Relaxed structures from a DFT study of CH3N(CH2)CH2CH(CH3)O adsorbed on Ni(111)

They can include metastable forms and reference structures, such as a clean host or a free molecule. Learned potentials proposed many of the starting structures, and made any amorphous part.

A slab (C5H11NNi64O, net moment 39.5 μB), relaxed in rev-vdW-DF2 with the first 32 atoms held:
82
Lattice="9.8909 0 0 -4.9455 8.5658 0 0 0 22.5" pbc="T T F"
Ni 0 0 6
Ni 2.473 0 6
Ni 4.946 0 6
Ni 7.418 0 6
Ni -1.236 2.141 6
Ni 1.236 2.141 6
Ni 3.709 2.141 6
Ni 6.182 2.141 6
Ni -2.473 4.283 6
Ni 0 4.283 6
Ni 2.473 4.283 6
Ni 4.946 4.283 6
Ni -3.709 6.424 6
Ni -1.236 6.424 6
Ni 1.236 6.424 6
Ni 3.709 6.424 6
Ni 0 1.428 8.019
Ni 2.473 1.428 8.019
Ni 4.946 1.428 8.019
Ni 7.418 1.428 8.019
Ni -1.236 3.569 8.019
Ni 1.236 3.569 8.019
Ni 3.709 3.569 8.019
Ni 6.182 3.569 8.019
Ni -2.473 5.71 8.019
Ni 0 5.71 8.019
Ni 2.473 5.71 8.019
Ni 4.946 5.71 8.019
Ni -3.709 7.852 8.019
Ni -1.236 7.852 8.019
Ni 1.236 7.852 8.019
Ni 3.709 7.852 8.019
Ni 1.239 0.711 10.021
Ni 3.713 0.713 10.024
Ni 6.184 0.712 10.022
Ni 8.664 0.71 10.03
Ni 7.432 2.843 10.043
Ni 0.005 2.857 10.041
Ni 4.948 2.856 10.019
Ni 3.707 4.99 10.024
Ni 6.187 4.996 10.018
Ni -2.465 7.13 10.016
Ni 0.017 7.128 10.045
Ni 2.47 7.128 10.029
Ni 4.951 7.158 10.049
Ni 2.468 2.861 10.061
Ni -1.216 4.98 10.056
Ni 1.233 4.987 10.053
Ni 1.305 2.119 12.02
Ni 3.733 2.141 12.02
Ni 6.161 2.138 12.024
Ni 8.587 2.162 12.044
Ni 4.95 4.276 12.018
Ni 7.387 4.288 12.014
Ni -3.698 6.407 12.023
Ni -1.255 6.432 12.005
Ni 3.743 6.426 11.995
Ni -2.43 8.536 12.006
Ni 2.436 8.548 11.997
Ni 0.002 8.564 12.028
Ni 2.483 4.318 12.104
Ni 1.243 6.412 12.1
Ni 4.951 8.504 12.098
Ni -0.022 4.27 12.164
O -0.022 1.497 13.338
C 1.554 5.17 13.766
H 1.372 6.231 14.076
N 0.408 4.32 14.166
H 2.489 4.865 14.277
H -0.911 5.948 14.449
H 1.862 2.829 14.453
C -0.008 1.867 14.728
C 0.877 3.099 14.873
H -1.052 2.085 15.018
C -0.604 5.031 14.974
H -1.492 4.395 15.092
H 1.573 0.485 15.242
H 4.874 8.377 15.372
C 0.538 0.709 15.547
H 1.007 3.344 15.946
H -0.188 5.29 15.967
H 0.523 0.946 16.622

A slab (C5H11NNi64O, net moment 39.2 μB), relaxed in rev-vdW-DF2 with the first 32 atoms held:
82
Lattice="9.8909 0 0 -4.9455 8.5658 0 0 0 22.5" pbc="T T F"
Ni 0 0 6
Ni 2.473 0 6
Ni 4.946 0 6
Ni 7.418 0 6
Ni -1.236 2.141 6
Ni 1.236 2.141 6
Ni 3.709 2.141 6
Ni 6.182 2.141 6
Ni -2.473 4.283 6
Ni 0 4.283 6
Ni 2.473 4.283 6
Ni 4.946 4.283 6
Ni -3.709 6.424 6
Ni -1.236 6.424 6
Ni 1.236 6.424 6
Ni 3.709 6.424 6
Ni 0 1.428 8.019
Ni 2.473 1.428 8.019
Ni 4.946 1.428 8.019
Ni 7.418 1.428 8.019
Ni -1.236 3.569 8.019
Ni 1.236 3.569 8.019
Ni 3.709 3.569 8.019
Ni 6.182 3.569 8.019
Ni -2.473 5.71 8.019
Ni 0 5.71 8.019
Ni 2.473 5.71 8.019
Ni 4.946 5.71 8.019
Ni -3.709 7.852 8.019
Ni -1.236 7.852 8.019
Ni 1.236 7.852 8.019
Ni 3.709 7.852 8.019
Ni 1.241 0.709 10.043
Ni 3.707 0.709 10.025
Ni 6.19 0.705 10.023
Ni 8.661 0.707 10.025
Ni 0.019 2.84 10.046
Ni 4.943 2.843 10.032
Ni 2.477 2.862 10.047
Ni 7.426 2.854 10.021
Ni -1.232 4.999 10.014
Ni 1.252 4.984 10.042
Ni 6.188 4.999 10.01
Ni 0.005 7.131 10.015
Ni 2.494 7.123 10.047
Ni 3.701 4.99 10.056
Ni 4.934 7.12 10.051
Ni -2.475 7.163 10.06
Ni 3.788 2.144 12.015
Ni 6.217 2.129 12.017
Ni 8.645 2.133 12.024
Ni -2.463 4.278 12.021
Ni -0.038 4.289 11.996
Ni 5.003 4.273 11.984
Ni -3.7 6.414 12.02
Ni -1.234 6.414 12.022
Ni 1.213 6.443 11.993
Ni 0.038 8.542 12.005
Ni 4.909 8.531 12.014
Ni 2.482 8.556 12.028
Ni 1.183 2.17 12.065
Ni -2.467 8.521 12.115
Ni 2.456 4.306 12.158
Ni 3.709 6.367 12.214
O 2.509 1.573 13.366
C 3.512 5.66 14.037
N 2.627 4.472 14.169
H 4.316 3.241 14.377
H 4.514 5.432 14.429
H 0.922 5.696 14.416
H 3.08 6.522 14.57
C 2.628 1.972 14.743
C 3.316 3.338 14.839
H 0.653 3.978 14.785
C 1.372 4.804 14.878
H 4.457 0.866 15.069
H 1.603 2.018 15.153
H -1.98 8.506 15.381
C 3.441 0.925 15.49
H 3.447 3.594 15.91
H 1.585 5.006 15.945
H 3.51 1.17 16.561

A slab (C5H11NNi64O, net moment 39.4 μB), relaxed in rev-vdW-DF2 with the first 32 atoms held:
82
Lattice="9.8909 0 0 -4.9455 8.5658 0 0 0 22.5" pbc="T T F"
Ni 0 0 6
Ni 2.473 0 6
Ni 4.946 0 6
Ni 7.418 0 6
Ni -1.236 2.141 6
Ni 1.236 2.141 6
Ni 3.709 2.141 6
Ni 6.182 2.141 6
Ni -2.473 4.283 6
Ni 0 4.283 6
Ni 2.473 4.283 6
Ni 4.946 4.283 6
Ni -3.709 6.424 6
Ni -1.236 6.424 6
Ni 1.236 6.424 6
Ni 3.709 6.424 6
Ni 0 1.428 8.019
Ni 2.473 1.428 8.019
Ni 4.946 1.428 8.019
Ni 7.418 1.428 8.019
Ni -1.236 3.569 8.019
Ni 1.236 3.569 8.019
Ni 3.709 3.569 8.019
Ni 6.182 3.569 8.019
Ni -2.473 5.71 8.019
Ni 0 5.71 8.019
Ni 2.473 5.71 8.019
Ni 4.946 5.71 8.019
Ni -3.709 7.852 8.019
Ni -1.236 7.852 8.019
Ni 1.236 7.852 8.019
Ni 3.709 7.852 8.019
Ni 1.251 0.708 10.028
Ni 6.182 0.708 10.043
Ni 8.658 0.714 10.028
Ni -0.015 2.841 10.048
Ni 2.485 2.849 10.025
Ni 7.423 2.85 10.023
Ni -1.228 4.999 10.016
Ni 1.239 4.992 10.018
Ni 3.712 4.988 10.018
Ni 6.185 4.991 10.024
Ni -2.466 7.149 10.044
Ni 2.482 7.147 10.041
Ni 4.952 7.132 10.021
Ni 3.724 0.708 10.055
Ni 4.949 2.838 10.062
Ni 0.01 7.156 10.056
Ni 1.224 2.159 11.994
Ni 6.171 2.193 12.024
Ni -2.464 4.321 12.007
Ni 0.014 4.289 12.024
Ni 2.481 4.28 12.018
Ni 4.94 4.29 12.021
Ni -3.703 6.415 12.027
Ni -1.227 6.393 12.006
Ni 1.254 6.386 12.014
Ni 3.731 6.395 12.019
Ni -4.905 8.533 11.995
Ni 2.498 8.488 12.042
Ni 3.682 2.12 12.103
Ni -1.178 2.161 12.098
Ni -2.463 8.565 12.095
Ni 0.026 8.537 12.174
O 7.378 1.371 13.346
C 3.417 0.902 13.754
H 2.567 0.232 14.049
N 4.704 0.295 14.182
H 3.225 1.864 14.272
H 5.257 2.287 14.5
H -1.118 6.958 14.464
C 7.062 1.213 14.737
H 2.54 7.648 14.722
C 5.541 1.298 14.896
C -0.439 7.641 14.996
H 0.517 7.125 15.141
H 8.85 0.108 15.199
H 7.449 2.112 15.256
C 2.816 8.549 15.291
H 5.284 1.269 15.973
H -0.875 7.907 15.978
H 2.566 8.404 16.354

A slab (C5H11NNi64O, net moment 39.4 μB), relaxed in rev-vdW-DF2 with the first 32 atoms held:
82
Lattice="9.8909 0 0 -4.9455 8.5658 0 0 0 22.5" pbc="T T F"
Ni 0 0 6
Ni 2.473 0 6
Ni 4.946 0 6
Ni 7.418 0 6
Ni -1.236 2.141 6
Ni 1.236 2.141 6
Ni 3.709 2.141 6
Ni 6.182 2.141 6
Ni -2.473 4.283 6
Ni 0 4.283 6
Ni 2.473 4.283 6
Ni 4.946 4.283 6
Ni -3.709 6.424 6
Ni -1.236 6.424 6
Ni 1.236 6.424 6
Ni 3.709 6.424 6
Ni 0 1.428 8.019
Ni 2.473 1.428 8.019
Ni 4.946 1.428 8.019
Ni 7.418 1.428 8.019
Ni -1.236 3.569 8.019
Ni 1.236 3.569 8.019
Ni 3.709 3.569 8.019
Ni 6.182 3.569 8.019
Ni -2.473 5.71 8.019
Ni 0 5.71 8.019
Ni 2.473 5.71 8.019
Ni 4.946 5.71 8.019
Ni -3.709 7.852 8.019
Ni -1.236 7.852 8.019
Ni 1.236 7.852 8.019
Ni 3.709 7.852 8.019
Ni 3.714 0.717 10.034
Ni 6.199 0.71 10.037
Ni 8.659 0.716 10.013
Ni 4.932 2.845 10.036
Ni 7.43 2.857 10.031
Ni -1.235 4.995 10.02
Ni 1.24 4.994 10.017
Ni 3.713 4.991 10.011
Ni 6.184 4.994 10.023
Ni 0.004 7.133 10.019
Ni 4.957 7.143 10.03
Ni -2.466 7.153 10.046
Ni 2.479 7.15 10.049
Ni 1.242 0.711 10.063
Ni 0.016 2.842 10.062
Ni 2.463 2.839 10.053
Ni -1.257 2.191 12.045
Ni 6.161 2.164 11.999
Ni -2.478 4.303 12.022
Ni 0 4.311 12.01
Ni 2.477 4.306 11.993
Ni 4.948 4.283 12.02
Ni -3.693 6.413 12.021
Ni -1.223 6.414 12.027
Ni 1.239 6.413 12.026
Ni 3.719 6.376 12.01
Ni 0.037 8.536 11.998
Ni 4.945 8.506 12.028
Ni 3.72 2.127 12.1
Ni 2.449 8.547 12.106
Ni -2.416 8.561 12.093
Ni 1.225 2.154 12.169
O 8.729 0.793 13.383
C 2.801 1.292 13.756
H 3.638 1.924 14.136
H 2.958 0.281 14.188
N 1.492 1.848 14.168
H 2.245 3.809 14.414
H -4.009 8.412 14.489
C 9.064 0.988 14.766
C 0.683 0.839 14.9
H -1.155 2.006 15.043
C 1.603 3.095 14.952
H 0.609 3.55 15.062
H 3.712 7.503 15.315
H 7.255 0.029 15.437
C 3.392 8.516 15.607
H 2.037 2.881 15.948
H 0.973 0.866 15.968
H 8.542 0.098 16.678

A slab (C5H11NNi64O, net moment 39.2 μB), relaxed in rev-vdW-DF2 with the first 32 atoms held:
82
Lattice="9.8909 0 0 -4.9455 8.5658 0 0 0 22.5" pbc="T T F"
Ni 0 0 6
Ni 2.473 0 6
Ni 4.946 0 6
Ni 7.418 0 6
Ni -1.236 2.141 6
Ni 1.236 2.141 6
Ni 3.709 2.141 6
Ni 6.182 2.141 6
Ni -2.473 4.283 6
Ni 0 4.283 6
Ni 2.473 4.283 6
Ni 4.946 4.283 6
Ni -3.709 6.424 6
Ni -1.236 6.424 6
Ni 1.236 6.424 6
Ni 3.709 6.424 6
Ni 0 1.428 8.019
Ni 2.473 1.428 8.019
Ni 4.946 1.428 8.019
Ni 7.418 1.428 8.019
Ni -1.236 3.569 8.019
Ni 1.236 3.569 8.019
Ni 3.709 3.569 8.019
Ni 6.182 3.569 8.019
Ni -2.473 5.71 8.019
Ni 0 5.71 8.019
Ni 2.473 5.71 8.019
Ni 4.946 5.71 8.019
Ni -3.709 7.852 8.019
Ni -1.236 7.852 8.019
Ni 1.236 7.852 8.019
Ni 3.709 7.852 8.019
Ni 1.249 0.713 10.006
Ni 3.715 0.719 10.021
Ni 6.184 0.709 10.025
Ni 8.65 0.709 10.023
Ni 7.431 2.84 10.046
Ni 2.479 2.86 10.016
Ni -1.232 4.992 10.022
Ni 1.237 4.992 10.019
Ni 6.183 4.992 10.04
Ni -2.482 7.126 10.044
Ni 0 7.138 10.018
Ni 4.946 7.127 10.033
Ni -0.015 2.837 10.067
Ni 4.955 2.874 10.055
Ni 3.714 5.014 10.057
Ni 2.483 7.139 10.06
Ni 0.079 0.018 11.949
Ni 1.277 2.145 12.024
Ni 3.707 2.147 12.029
Ni 6.144 2.155 12.019
Ni -2.432 4.265 12.005
Ni 0.005 4.272 12.032
Ni 2.454 4.267 12.001
Ni -1.225 6.413 12.024
Ni 1.209 6.407 12.005
Ni 2.434 8.545 12.043
Ni -2.449 8.564 12.015
Ni -0.029 8.556 12.011
Ni 4.958 4.297 12.108
Ni -3.686 6.394 12.092
Ni 3.683 6.465 12.139
Ni -1.19 2.115 12.154
O 7.921 0.969 13.57
C 5.186 5.737 13.751
H 5.038 4.7 14.129
N 4.012 6.575 14.106
H -4.611 8.259 14.087
H 6.114 6.118 14.231
H 2.818 4.892 14.543
C 4.433 7.873 14.699
C 8.337 0.427 14.821
C 3.038 5.881 14.972
H 2.101 6.451 15.007
H -0.047 1.938 15.19
H 7.425 0.037 15.313
C 8.923 1.558 15.662
H 8.201 2.384 15.714
H 4.835 7.659 15.711
H 3.452 5.765 15.992
H 9.154 1.221 16.683
